Relaxed point defects in Sc2NiGe6 (Cmce)

Each is one defect in a periodic cell, named by the atoms that it adds and removes. Nearby atoms may have rearranged, and its site needn't be the most stable one. Unless it was free, the lattice is the bulk crystal's, which may come from another functional.

One interstitial H atom (Ge24HNi4Sc8), relaxed in r2SCAN with the lattice free:
37
Lattice="3.9089 3.8821 0.0021 -3.9128 3.886 -0.0004 0.0065 0.0045 20.6917" pbc="T T T"
Ge 0.004 1.017 0.641
Ge 0.005 4.798 0.93
Sc -1.966 2.91 1.663
Sc 1.974 2.911 1.667
Ni 0.006 0.972 2.896
Ge 0.002 3.066 3.926
Ge -1.8 4.852 3.922
Ge 1.808 4.851 3.923
Ge 0.003 6.637 3.916
Ge -0.001 2.754 6.428
Ge -2.108 4.856 6.417
Ge 2.106 4.852 6.424
Ge -0.003 6.949 6.42
Ni 0.008 4.855 7.447
Sc 1.931 2.806 8.702
Sc -1.943 3.017 8.703
Ge -0.158 0.918 9.409
Ge 0.149 4.902 9.691
H -1.811 4.866 9.81
Ge 0.036 2.836 11.006
Ge 0.027 6.849 11.287
Sc -1.919 4.849 11.983
Sc 1.952 4.839 12.033
Ni 0.013 2.897 13.258
Ge 0.012 0.8 14.276
Ge -2.096 2.901 14.272
Ge 2.119 2.896 14.275
Ge 0.012 5 14.267
Ge 0.01 1.115 16.779
Ge -1.794 2.901 16.769
Ge 1.817 2.898 16.771
Ge 0.013 4.685 16.768
Ni 0.01 6.778 17.798
Sc -1.96 4.843 19.023
Sc 1.981 4.841 19.029
Ge 0.009 2.953 19.761
Ge 0.01 6.736 20.053
